Relaxed structures from a DFT study of Al at the Σ11 (113)[1-10] symmetric tilt grain boundary in fcc Ir

They can include metastable forms and reference structures, such as a clean host or a free molecule. Learned potentials proposed many of the starting structures, and made any amorphous part.

A periodic cell (1 Al and 153 Ir atoms), relaxed in r2SCAN with the first 21 atoms held:
154
Lattice="9.5158 -4.5086 0 0 9.0173 0 0 0 25.7641" pbc="T T T"
Ir 7.477 -2.276 0
Ir 0.68 2.233 0
Ir 3.399 2.233 0
Ir 6.117 2.233 0
Ir 8.836 2.233 0
Ir 2.039 6.741 0
Ir 4.758 6.741 0
Ir 2.039 0.203 1.291
Ir 4.758 0.203 1.291
Ir 7.477 0.203 1.291
Ir 0.68 4.712 1.291
Ir 3.399 4.712 1.291
Ir 6.117 4.712 1.291
Ir 8.836 4.712 1.291
Ir 2.039 0.203 24.473
Ir 4.758 0.203 24.473
Ir 7.477 0.203 24.473
Ir 0.68 4.712 24.473
Ir 3.399 4.712 24.473
Ir 6.117 4.712 24.473
Ir 8.836 4.712 24.473
Ir 6.121 -1.837 2.348
Ir 8.839 -1.84 2.342
Ir 2.042 2.669 2.343
Ir 4.761 2.669 2.341
Ir 7.477 2.671 2.349
Ir 0.681 7.178 2.343
Ir 3.401 7.178 2.343
Ir 0.679 0.619 3.557
Ir 3.397 0.619 3.557
Ir 6.117 0.62 3.557
Ir 8.835 0.62 3.557
Ir 2.038 5.127 3.559
Ir 4.756 5.128 3.558
Ir 7.475 5.128 3.557
Ir 4.757 -1.438 4.696
Ir 7.482 -1.438 4.703
Ir 0.681 3.071 4.694
Ir 3.395 3.072 4.694
Ir 6.11 3.071 4.703
Ir 8.836 3.071 4.697
Ir 2.039 7.58 4.698
Ir 8.84 -3.483 5.863
Ir 2.041 1.025 5.87
Ir 4.757 1.025 5.863
Ir 7.478 1.024 5.866
Ir 0.682 5.532 5.87
Ir 3.399 5.532 5.87
Ir 6.119 5.534 5.866
Ir 3.399 -1.028 7.019
Ir 6.116 -1.027 7.018
Ir 8.828 -1.027 7.009
Ir 2.038 3.486 7.027
Ir 4.765 3.481 7.008
Ir 7.475 3.481 7.016
Ir 0.677 7.989 7.019
Ir 7.482 -3.078 8.193
Ir 0.686 1.442 8.19
Ir 3.395 1.442 8.19
Ir 6.115 1.431 8.193
Ir 8.839 1.437 8.192
Ir 2.041 5.95 8.206
Ir 4.757 5.945 8.193
Ir 2.04 -0.633 9.334
Ir 4.756 -0.61 9.321
Ir 7.48 -0.615 9.323
Ir 0.688 3.89 9.327
Ir 3.392 3.891 9.328
Ir 6.117 3.893 9.324
Ir 8.84 3.9 9.321
Ir 6.113 -2.669 10.542
Ir 8.848 -2.657 10.539
Ir 7.479 1.839 10.541
Ir 2.038 1.851 10.549
Ir 4.744 1.851 10.537
Ir 3.395 6.342 10.55
Ir 0.68 6.341 10.552
Ir 0.678 -0.198 11.595
Ir 3.4 -0.2 11.595
Ir 6.106 -0.198 11.588
Ir 8.828 -0.217 11.587
Al 2.04 4.307 11.616
Ir 4.765 4.292 11.587
Ir 7.488 4.31 11.589
Ir 4.758 -2.241 12.876
Ir 7.478 -2.23 12.881
Ir 0.664 2.293 12.87
Ir 3.421 2.292 12.871
Ir 6.121 2.279 12.881
Ir 8.841 2.267 12.875
Ir 2.042 6.793 12.892
Ir 2.04 4.337 14.135
Ir 0.682 -0.199 14.175
Ir 3.402 -0.199 14.175
Ir 6.115 -0.203 14.171
Ir 8.842 -0.197 14.168
Ir 4.756 4.312 14.167
Ir 7.484 4.306 14.171
Ir 6.119 -2.667 15.222
Ir 8.842 -2.665 15.224
Ir 4.754 1.845 15.224
Ir 7.476 1.841 15.221
Ir 2.039 1.853 15.195
Ir 0.684 6.351 15.219
Ir 3.396 6.351 15.22
Ir 2.041 -0.616 16.439
Ir 4.761 -0.615 16.439
Ir 7.476 -0.613 16.433
Ir 0.68 3.888 16.442
Ir 3.402 3.889 16.441
Ir 6.12 3.895 16.434
Ir 8.837 3.894 16.439
Ir 7.477 -3.067 17.575
Ir 0.682 1.439 17.573
Ir 3.396 1.439 17.572
Ir 6.118 1.442 17.575
Ir 8.838 1.441 17.573
Ir 2.04 5.948 17.573
Ir 4.758 5.95 17.573
Ir 3.4 -1.023 18.746
Ir 6.119 -1.023 18.745
Ir 8.839 -1.022 18.739
Ir 2.04 3.486 18.743
Ir 4.756 3.487 18.738
Ir 7.477 3.485 18.745
Ir 0.68 7.994 18.746
Ir 8.838 -3.481 19.896
Ir 2.041 1.027 19.896
Ir 4.76 1.027 19.896
Ir 7.478 1.027 19.897
Ir 0.682 5.536 19.897
Ir 3.4 5.536 19.897
Ir 6.119 5.535 19.897
Ir 4.76 -1.437 21.068
Ir 7.481 -1.436 21.066
Ir 0.682 3.072 21.068
Ir 3.401 3.072 21.068
Ir 6.118 3.073 21.065
Ir 8.838 3.071 21.068
Ir 2.041 7.58 21.069
Ir 0.681 0.62 22.205
Ir 3.4 0.62 22.206
Ir 6.118 0.62 22.204
Ir 8.837 0.62 22.206
Ir 2.04 5.128 22.206
Ir 4.759 5.129 22.205
Ir 7.478 5.128 22.204
Ir 6.12 -1.839 23.423
Ir 8.838 -1.838 23.421
Ir 2.041 2.671 23.42
Ir 4.76 2.671 23.42
Ir 7.479 2.67 23.423
Ir 0.681 7.179 23.421
Ir 3.401 7.179 23.421

A periodic cell (1 Al and 153 Ir atoms), relaxed in r2SCAN with the first 21 atoms held:
154
Lattice="9.5158 -4.5086 0 0 9.0173 0 0 0 25.7641" pbc="T T T"
Ir 7.477 -2.276 0
Ir 0.68 2.233 0
Ir 3.399 2.233 0
Ir 6.117 2.233 0
Ir 8.836 2.233 0
Ir 2.039 6.741 0
Ir 4.758 6.741 0
Ir 2.039 0.203 1.291
Ir 4.758 0.203 1.291
Ir 7.477 0.203 1.291
Ir 0.68 4.712 1.291
Ir 3.399 4.712 1.291
Ir 6.117 4.712 1.291
Ir 8.836 4.712 1.291
Ir 2.039 0.203 24.473
Ir 4.758 0.203 24.473
Ir 7.477 0.203 24.473
Ir 0.68 4.712 24.473
Ir 3.399 4.712 24.473
Ir 6.117 4.712 24.473
Ir 8.836 4.712 24.473
Ir 6.12 -1.839 2.343
Ir 8.843 -1.838 2.35
Ir 2.043 2.67 2.341
Ir 4.758 2.67 2.34
Ir 7.475 2.67 2.349
Ir 0.682 7.178 2.343
Ir 3.401 7.178 2.343
Ir 0.68 0.621 3.554
Ir 3.398 0.619 3.56
Ir 6.115 0.621 3.554
Ir 8.834 0.622 3.557
Ir 2.038 5.127 3.56
Ir 4.757 5.127 3.56
Ir 7.476 5.131 3.557
Ir 4.759 -1.437 4.696
Ir 7.476 -1.438 4.695
Ir 0.673 3.073 4.686
Ir 3.398 3.076 4.697
Ir 6.122 3.072 4.684
Ir 8.835 3.071 4.695
Ir 2.037 7.58 4.695
Ir 8.842 -3.487 5.871
Ir 2.045 1.033 5.866
Ir 4.755 1.033 5.866
Ir 7.474 1.022 5.872
Ir 0.682 5.536 5.869
Ir 3.4 5.538 5.878
Ir 6.118 5.535 5.87
Ir 3.397 -1.037 7.015
Ir 6.117 -1.01 7.01
Ir 8.839 -1.021 7.015
Ir 2.041 3.484 7.024
Ir 4.754 3.486 7.024
Ir 7.471 3.488 7.014
Ir 0.677 8.007 7.009
Ir 7.475 -3.068 8.187
Ir 3.4 1.448 8.201
Ir 8.841 1.441 8.186
Ir 0.691 1.45 8.189
Ir 6.108 1.451 8.189
Ir 2.049 5.939 8.193
Ir 4.751 5.94 8.194
Ir 2.039 -0.616 9.323
Ir 4.762 -0.616 9.324
Ir 7.465 -0.616 9.323
Ir 0.684 3.895 9.32
Al 3.399 3.89 9.317
Ir 6.115 3.895 9.32
Ir 8.851 3.892 9.324
Ir 6.107 -2.68 10.533
Ir 8.836 -2.667 10.537
Ir 7.473 1.841 10.535
Ir 2.038 1.851 10.539
Ir 4.755 1.852 10.538
Ir 0.688 6.338 10.534
Ir 3.398 6.351 10.538
Ir 0.68 -0.209 11.593
Ir 3.398 -0.185 11.593
Ir 6.118 -0.209 11.593
Ir 8.834 -0.203 11.588
Ir 2.045 4.31 11.575
Ir 4.754 4.313 11.576
Ir 7.479 4.305 11.588
Ir 4.758 -2.233 12.879
Ir 7.473 -2.222 12.87
Ir 0.677 2.283 12.88
Ir 3.401 2.279 12.858
Ir 6.124 2.284 12.879
Ir 8.845 2.286 12.87
Ir 2.044 6.783 12.88
Ir 0.682 -0.202 14.171
Ir 3.401 -0.208 14.171
Ir 6.12 -0.202 14.171
Ir 8.84 -0.202 14.171
Ir 2.044 4.301 14.173
Ir 4.756 4.301 14.173
Ir 7.477 4.308 14.17
Ir 6.118 -2.67 15.223
Ir 8.835 -2.67 15.219
Ir 2.038 1.839 15.218
Ir 4.76 1.839 15.219
Ir 7.479 1.839 15.218
Ir 0.68 6.348 15.223
Ir 3.399 6.348 15.219
Ir 2.041 -0.618 16.436
Ir 4.76 -0.618 16.436
Ir 7.478 -0.618 16.437
Ir 0.68 3.89 16.438
Ir 3.4 3.894 16.431
Ir 6.12 3.889 16.436
Ir 8.838 3.89 16.438
Ir 7.477 -3.071 17.574
Ir 0.68 1.439 17.573
Ir 3.398 1.439 17.573
Ir 6.117 1.439 17.573
Ir 8.836 1.438 17.574
Ir 2.039 5.948 17.575
Ir 4.758 5.948 17.574
Ir 3.399 -1.024 18.746
Ir 6.118 -1.025 18.746
Ir 8.837 -1.025 18.746
Ir 2.042 3.484 18.743
Ir 4.757 3.484 18.741
Ir 7.477 3.483 18.746
Ir 0.681 7.992 18.746
Ir 8.838 -3.483 19.896
Ir 2.041 1.026 19.896
Ir 4.76 1.026 19.896
Ir 7.478 1.026 19.896
Ir 0.681 5.533 19.896
Ir 3.4 5.534 19.896
Ir 6.119 5.534 19.896
Ir 4.76 -1.438 21.067
Ir 7.479 -1.437 21.068
Ir 0.681 3.071 21.069
Ir 3.401 3.071 21.068
Ir 6.12 3.071 21.069
Ir 8.838 3.071 21.068
Ir 2.041 7.579 21.067
Ir 0.68 0.619 22.206
Ir 3.4 0.619 22.205
Ir 6.119 0.619 22.205
Ir 8.837 0.619 22.205
Ir 2.041 5.128 22.206
Ir 4.759 5.128 22.206
Ir 7.478 5.128 22.206
Ir 6.119 -1.838 23.419
Ir 8.838 -1.839 23.422
Ir 2.041 2.67 23.42
Ir 4.76 2.67 23.42
Ir 7.479 2.67 23.422
Ir 0.683 7.179 23.418
Ir 3.401 7.179 23.421

A periodic cell (1 Al and 153 Ir atoms), relaxed in r2SCAN with the first 21 atoms held:
154
Lattice="9.5158 -4.5086 0 0 9.0173 0 0 0 25.7641" pbc="T T T"
Ir 7.477 -2.276 0
Ir 0.68 2.233 0
Ir 3.399 2.233 0
Ir 6.117 2.233 0
Ir 8.836 2.233 0
Ir 2.039 6.741 0
Ir 4.758 6.741 0
Ir 2.039 0.203 1.291
Ir 4.758 0.203 1.291
Ir 7.477 0.203 1.291
Ir 0.68 4.712 1.291
Ir 3.399 4.712 1.291
Ir 6.117 4.712 1.291
Ir 8.836 4.712 1.291
Ir 2.039 0.203 24.473
Ir 4.758 0.203 24.473
Ir 7.477 0.203 24.473
Ir 0.68 4.712 24.473
Ir 3.399 4.712 24.473
Ir 6.117 4.712 24.473
Ir 8.836 4.712 24.473
Ir 6.119 -1.839 2.342
Ir 8.839 -1.838 2.342
Ir 2.043 2.669 2.343
Ir 4.761 2.67 2.343
Ir 7.48 2.669 2.341
Ir 0.683 7.177 2.341
Ir 3.401 7.177 2.342
Ir 0.678 0.62 3.555
Ir 3.397 0.62 3.556
Ir 6.112 0.62 3.561
Ir 8.836 0.619 3.557
Ir 2.039 5.128 3.558
Ir 4.757 5.128 3.558
Ir 7.481 5.129 3.562
Ir 4.756 -1.437 4.691
Ir 7.475 -1.437 4.693
Ir 0.68 3.07 4.697
Ir 3.399 3.071 4.697
Ir 6.119 3.073 4.692
Ir 8.837 3.071 4.691
Ir 2.039 7.58 4.698
Ir 8.83 -3.485 5.855
Ir 2.041 1.027 5.869
Ir 4.766 1.024 5.856
Ir 7.479 1.024 5.864
Ir 0.679 5.533 5.866
Ir 3.403 5.533 5.867
Ir 6.118 5.534 5.865
Ir 3.397 -1.019 7.012
Ir 6.114 -1.031 7.025
Ir 8.833 -1.026 7.018
Ir 2.038 3.488 7.026
Ir 4.759 3.482 7.018
Ir 7.478 3.478 7.024
Ir 0.679 7.999 7.013
Ir 7.483 -3.068 8.19
Ir 0.687 1.441 8.192
Ir 3.394 1.44 8.191
Ir 6.113 1.44 8.19
Ir 8.838 1.446 8.184
Ir 2.041 5.943 8.186
Ir 4.759 5.955 8.185
Ir 2.041 -0.616 9.327
Ir 4.745 -0.607 9.329
Ir 7.478 -0.615 9.327
Ir 0.683 3.881 9.324
Ir 3.398 3.88 9.325
Ir 6.119 3.893 9.327
Ir 8.851 3.902 9.33
Ir 6.099 -2.666 10.544
Ir 8.846 -2.668 10.538
Al 2.039 1.847 10.546
Ir 4.746 1.841 10.538
Ir 7.492 1.842 10.544
Ir 3.395 6.349 10.542
Ir 0.68 6.35 10.542
Ir 0.689 -0.188 11.582
Ir 3.39 -0.189 11.582
Ir 6.112 -0.199 11.589
Ir 8.849 -0.214 11.586
Ir 2.039 4.283 11.576
Ir 4.746 4.294 11.587
Ir 7.481 4.31 11.589
Ir 4.758 -2.24 12.893
Ir 7.486 -2.231 12.88
Ir 0.686 2.289 12.892
Ir 3.398 2.29 12.891
Ir 6.114 2.277 12.88
Ir 8.842 2.266 12.893
Ir 2.042 6.797 12.883
Ir 0.682 -0.192 14.162
Ir 3.402 -0.192 14.163
Ir 6.12 -0.2 14.168
Ir 8.834 -0.192 14.167
Ir 2.041 4.297 14.169
Ir 4.765 4.318 14.166
Ir 7.48 4.31 14.167
Ir 6.118 -2.667 15.224
Ir 8.833 -2.667 15.233
Ir 2.04 1.843 15.219
Ir 4.763 1.841 15.231
Ir 7.477 1.842 15.224
Ir 0.682 6.354 15.217
Ir 3.398 6.354 15.217
Ir 2.041 -0.618 16.437
Ir 4.758 -0.618 16.437
Ir 7.477 -0.615 16.437
Ir 0.681 3.893 16.439
Ir 3.4 3.892 16.439
Ir 6.12 3.893 16.437
Ir 8.839 3.89 16.437
Ir 7.48 -3.068 17.571
Ir 0.681 1.44 17.576
Ir 3.398 1.439 17.575
Ir 6.116 1.441 17.572
Ir 8.838 1.44 17.576
Ir 2.04 5.949 17.574
Ir 4.757 5.949 17.576
Ir 3.399 -1.022 18.746
Ir 6.118 -1.023 18.746
Ir 8.837 -1.023 18.746
Ir 2.04 3.486 18.745
Ir 4.758 3.486 18.746
Ir 7.477 3.486 18.746
Ir 0.681 7.995 18.745
Ir 8.837 -3.482 19.899
Ir 2.04 1.026 19.898
Ir 4.76 1.026 19.899
Ir 7.478 1.027 19.896
Ir 0.681 5.535 19.898
Ir 3.402 5.535 19.897
Ir 6.12 5.536 19.895
Ir 4.761 -1.438 21.068
Ir 7.479 -1.437 21.067
Ir 0.682 3.071 21.068
Ir 3.401 3.072 21.067
Ir 6.12 3.072 21.068
Ir 8.839 3.071 21.067
Ir 2.041 7.58 21.067
Ir 0.68 0.62 22.206
Ir 3.4 0.62 22.207
Ir 6.118 0.62 22.205
Ir 8.837 0.62 22.207
Ir 2.04 5.128 22.206
Ir 4.758 5.129 22.207
Ir 7.477 5.129 22.205
Ir 6.119 -1.838 23.422
Ir 8.838 -1.838 23.421
Ir 2.042 2.67 23.421
Ir 4.76 2.671 23.421
Ir 7.479 2.671 23.422
Ir 0.682 7.179 23.421
Ir 3.4 7.179 23.421

A periodic cell (1 Al and 153 Ir atoms), relaxed in r2SCAN with the first 21 atoms held:
154
Lattice="9.5158 -4.5086 0 0 9.0173 0 0 0 25.7641" pbc="T T T"
Ir 7.477 -2.276 0
Ir 0.68 2.233 0
Ir 3.399 2.233 0
Ir 6.117 2.233 0
Ir 8.836 2.233 0
Ir 2.039 6.741 0
Ir 4.758 6.741 0
Ir 2.039 0.203 1.291
Ir 4.758 0.203 1.291
Ir 7.477 0.203 1.291
Ir 0.68 4.712 1.291
Ir 3.399 4.712 1.291
Ir 6.117 4.712 1.291
Ir 8.836 4.712 1.291
Ir 2.039 0.203 24.473
Ir 4.758 0.203 24.473
Ir 7.477 0.203 24.473
Ir 0.68 4.712 24.473
Ir 3.399 4.712 24.473
Ir 6.117 4.712 24.473
Ir 8.836 4.712 24.473
Ir 6.12 -1.839 2.344
Ir 8.838 -1.838 2.346
Ir 2.041 2.671 2.342
Ir 4.761 2.671 2.343
Ir 7.479 2.671 2.345
Ir 0.682 7.178 2.343
Ir 3.401 7.178 2.343
Ir 0.679 0.621 3.557
Ir 3.397 0.62 3.556
Ir 6.116 0.621 3.557
Ir 8.832 0.621 3.559
Ir 2.038 5.129 3.558
Ir 4.757 5.129 3.557
Ir 7.479 5.13 3.558
Ir 4.757 -1.436 4.694
Ir 7.476 -1.435 4.696
Ir 0.679 3.074 4.695
Ir 3.398 3.072 4.697
Ir 6.116 3.074 4.696
Ir 8.835 3.073 4.695
Ir 2.039 7.581 4.695
Ir 8.842 -3.481 5.872
Ir 2.042 1.027 5.864
Ir 4.757 1.027 5.864
Ir 7.474 1.027 5.872
Ir 0.681 5.535 5.865
Ir 3.4 5.534 5.867
Ir 6.119 5.534 5.864
Ir 3.397 -1.022 7.019
Ir 6.115 -1.024 7.012
Ir 8.834 -1.022 7.019
Ir 2.038 3.484 7.02
Ir 4.758 3.484 7.02
Ir 7.478 3.487 7.018
Ir 0.68 7.994 7.011
Ir 7.478 -3.072 8.187
Ir 0.674 1.441 8.18
Ir 3.4 1.442 8.19
Ir 6.125 1.44 8.178
Ir 8.837 1.437 8.187
Ir 2.038 5.947 8.186
Ir 4.761 5.947 8.187
Ir 2.045 -0.612 9.326
Ir 4.755 -0.612 9.327
Ir 7.471 -0.623 9.333
Ir 0.684 3.893 9.33
Ir 3.4 3.884 9.337
Ir 6.116 3.893 9.33
Ir 8.844 3.886 9.332
Ir 6.121 -2.654 10.529
Ir 8.841 -2.661 10.538
Ir 7.468 1.848 10.538
Ir 3.397 6.334 10.527
Ir 0.672 6.362 10.528
Ir 2.039 1.844 10.557
Ir 4.754 1.845 10.557
Ir 0.689 -0.19 11.594
Ir 3.398 -0.204 11.601
Ir 6.106 -0.19 11.594
Ir 8.839 -0.198 11.592
Ir 2.052 4.318 11.597
Ir 4.743 4.316 11.598
Ir 7.473 4.31 11.592
Ir 4.773 -2.236 12.88
Ir 7.47 -2.235 12.881
Al 3.401 2.206 12.882
Ir 0.665 2.293 12.88
Ir 6.138 2.294 12.881
Ir 8.847 2.274 12.88
Ir 2.029 6.782 12.879
Ir 0.693 -0.194 14.17
Ir 3.401 -0.209 14.162
Ir 6.11 -0.192 14.17
Ir 8.842 -0.203 14.172
Ir 2.057 4.312 14.165
Ir 4.747 4.314 14.165
Ir 7.477 4.308 14.172
Ir 6.123 -2.656 15.233
Ir 8.843 -2.663 15.225
Ir 2.042 1.843 15.207
Ir 4.758 1.842 15.207
Ir 7.47 1.846 15.225
Ir 3.399 6.331 15.234
Ir 0.674 6.36 15.233
Ir 2.046 -0.613 16.436
Ir 4.755 -0.613 16.436
Ir 7.472 -0.623 16.431
Ir 0.685 3.892 16.433
Ir 3.4 3.883 16.427
Ir 6.117 3.891 16.433
Ir 8.844 3.885 16.43
Ir 7.478 -3.073 17.576
Ir 0.674 1.439 17.584
Ir 3.399 1.441 17.574
Ir 6.124 1.439 17.584
Ir 8.836 1.435 17.575
Ir 2.038 5.946 17.576
Ir 4.76 5.946 17.576
Ir 3.4 -1.024 18.744
Ir 8.835 -1.023 18.744
Ir 2.039 3.483 18.744
Ir 4.76 3.483 18.744
Ir 7.479 3.486 18.745
Ir 6.117 -1.025 18.752
Ir 0.682 7.992 18.751
Ir 8.842 -3.482 19.89
Ir 2.042 1.025 19.899
Ir 4.758 1.026 19.899
Ir 7.475 1.026 19.891
Ir 0.682 5.534 19.898
Ir 3.4 5.533 19.897
Ir 6.119 5.533 19.898
Ir 4.76 -1.438 21.069
Ir 7.479 -1.438 21.068
Ir 0.682 3.072 21.069
Ir 3.401 3.07 21.067
Ir 6.119 3.072 21.068
Ir 8.838 3.071 21.068
Ir 2.042 7.579 21.07
Ir 0.68 0.619 22.206
Ir 3.4 0.62 22.207
Ir 6.118 0.62 22.206
Ir 8.835 0.62 22.204
Ir 2.04 5.127 22.205
Ir 4.758 5.128 22.206
Ir 7.48 5.128 22.205
Ir 6.12 -1.839 23.42
Ir 8.839 -1.837 23.419
Ir 2.041 2.671 23.421
Ir 4.761 2.67 23.421
Ir 7.478 2.671 23.419
Ir 0.681 7.178 23.421
Ir 3.401 7.179 23.421

A slab (1 Al and 154 Ir atoms), relaxed in r2SCAN with the first 21 atoms held:
155
Lattice="9.5158 -4.5086 0 0 9.0173 0 0 0 37.1" pbc="T T F"
Ir 2.036 0.199 17.839
Ir 4.755 0.199 17.839
Ir 7.474 0.199 17.839
Ir 0.677 4.708 17.839
Ir 3.396 4.707 17.839
Ir 6.114 4.707 17.839
Ir 8.833 4.707 17.839
Ir 7.474 -2.278 19.133
Ir 0.677 2.231 19.133
Ir 3.396 2.231 19.133
Ir 6.114 2.231 19.133
Ir 8.833 2.231 19.133
Ir 2.036 6.739 19.133
Ir 4.755 6.739 19.133
Ir 2.036 0.206 20.416
Ir 4.755 0.206 20.416
Ir 7.474 0.206 20.416
Ir 0.677 4.715 20.416
Ir 3.396 4.715 20.416
Ir 6.114 4.715 20.416
Ir 8.833 4.715 20.416
Al 2.038 0.356 5.461
Ir 2.036 6.841 6.412
Ir 4.787 -2.218 6.473
Ir 7.477 -2.207 6.489
Ir 0.669 2.302 6.458
Ir 3.403 2.302 6.458
Ir 6.111 2.301 6.489
Ir 8.802 2.291 6.472
Ir 0.616 -0.204 7.443
Ir 3.453 -0.205 7.445
Ir 6.131 -0.185 7.391
Ir 8.83 -0.173 7.39
Ir 2.034 4.333 7.381
Ir 4.755 4.337 7.39
Ir 7.453 4.322 7.393
Ir 0.685 6.338 8.64
Ir 3.389 6.339 8.64
Ir 6.116 -2.694 8.663
Ir 8.842 -2.697 8.662
Ir 2.036 1.816 8.657
Ir 4.746 1.811 8.661
Ir 7.473 1.815 8.663
Ir 2.037 -0.619 9.8
Ir 4.773 -0.619 9.816
Ir 7.48 -0.618 9.795
Ir 0.676 3.893 9.779
Ir 3.397 3.894 9.779
Ir 6.109 3.889 9.797
Ir 8.817 3.89 9.815
Ir 0.678 1.43 10.942
Ir 3.392 1.43 10.942
Ir 8.832 1.43 10.94
Ir 2.035 5.941 10.928
Ir 4.754 5.939 10.94
Ir 7.473 -3.075 10.95
Ir 6.113 1.434 10.95
Ir 3.397 -1.026 12.099
Ir 6.119 -1.027 12.106
Ir 8.835 -1.026 12.097
Ir 2.035 3.485 12.092
Ir 4.752 3.483 12.096
Ir 7.468 3.481 12.105
Ir 0.675 7.991 12.1
Ir 8.836 -3.484 13.277
Ir 2.036 1.025 13.276
Ir 4.752 1.025 13.277
Ir 7.476 1.025 13.271
Ir 0.679 5.534 13.27
Ir 3.393 5.534 13.271
Ir 6.113 5.534 13.271
Ir 4.754 -1.439 14.427
Ir 7.474 -1.439 14.427
Ir 0.677 3.071 14.424
Ir 3.394 3.071 14.424
Ir 6.112 3.07 14.428
Ir 8.832 3.07 14.427
Ir 2.036 7.579 14.425
Ir 0.675 0.618 15.578
Ir 3.395 0.618 15.578
Ir 6.115 0.618 15.577
Ir 8.832 0.616 15.576
Ir 2.035 5.126 15.576
Ir 4.754 5.126 15.576
Ir 7.471 5.127 15.578
Ir 6.117 -1.841 16.787
Ir 8.835 -1.841 16.788
Ir 2.037 2.667 16.789
Ir 4.755 2.667 16.788
Ir 7.475 2.668 16.786
Ir 0.678 7.176 16.787
Ir 3.398 7.175 16.788
Ir 6.114 -1.836 21.468
Ir 8.833 -1.836 21.468
Ir 2.036 2.672 21.468
Ir 4.754 2.672 21.468
Ir 7.473 2.672 21.468
Ir 0.676 7.181 21.468
Ir 3.396 7.181 21.469
Ir 0.677 0.623 22.691
Ir 3.395 0.623 22.691
Ir 6.114 0.623 22.69
Ir 8.833 0.623 22.69
Ir 2.036 5.132 22.691
Ir 4.755 5.132 22.691
Ir 7.474 5.132 22.69
Ir 4.755 -1.432 23.815
Ir 7.474 -1.432 23.816
Ir 0.677 3.077 23.816
Ir 3.396 3.077 23.815
Ir 6.114 3.077 23.815
Ir 8.833 3.077 23.815
Ir 2.036 7.585 23.815
Ir 8.833 -3.479 25.004
Ir 2.036 1.029 25.004
Ir 4.755 1.029 25.004
Ir 7.474 1.029 25.005
Ir 0.677 5.538 25.004
Ir 3.396 5.538 25.004
Ir 6.114 5.538 25.005
Ir 3.394 -1.021 26.151
Ir 6.113 -1.021 26.151
Ir 8.832 -1.021 26.151
Ir 2.035 3.487 26.151
Ir 4.754 3.488 26.151
Ir 7.473 3.488 26.151
Ir 0.676 7.996 26.151
Ir 7.474 -3.068 27.312
Ir 0.677 1.44 27.312
Ir 3.396 1.44 27.312
Ir 6.115 1.44 27.312
Ir 8.834 1.44 27.312
Ir 2.037 5.949 27.312
Ir 4.755 5.949 27.312
Ir 2.037 -0.639 28.427
Ir 4.755 -0.639 28.427
Ir 7.474 -0.639 28.427
Ir 0.677 3.869 28.427
Ir 3.396 3.869 28.427
Ir 6.115 3.869 28.427
Ir 8.834 3.869 28.427
Ir 6.112 -2.629 29.717
Ir 8.831 -2.629 29.716
Ir 2.034 1.879 29.716
Ir 4.753 1.879 29.716
Ir 7.472 1.879 29.716
Ir 0.675 6.388 29.716
Ir 3.394 6.388 29.716
Ir 0.677 -0.145 30.604
Ir 3.396 -0.145 30.604
Ir 6.115 -0.145 30.604
Ir 8.833 -0.145 30.604
Ir 2.036 4.363 30.604
Ir 4.755 4.364 30.604
Ir 7.474 4.363 30.604
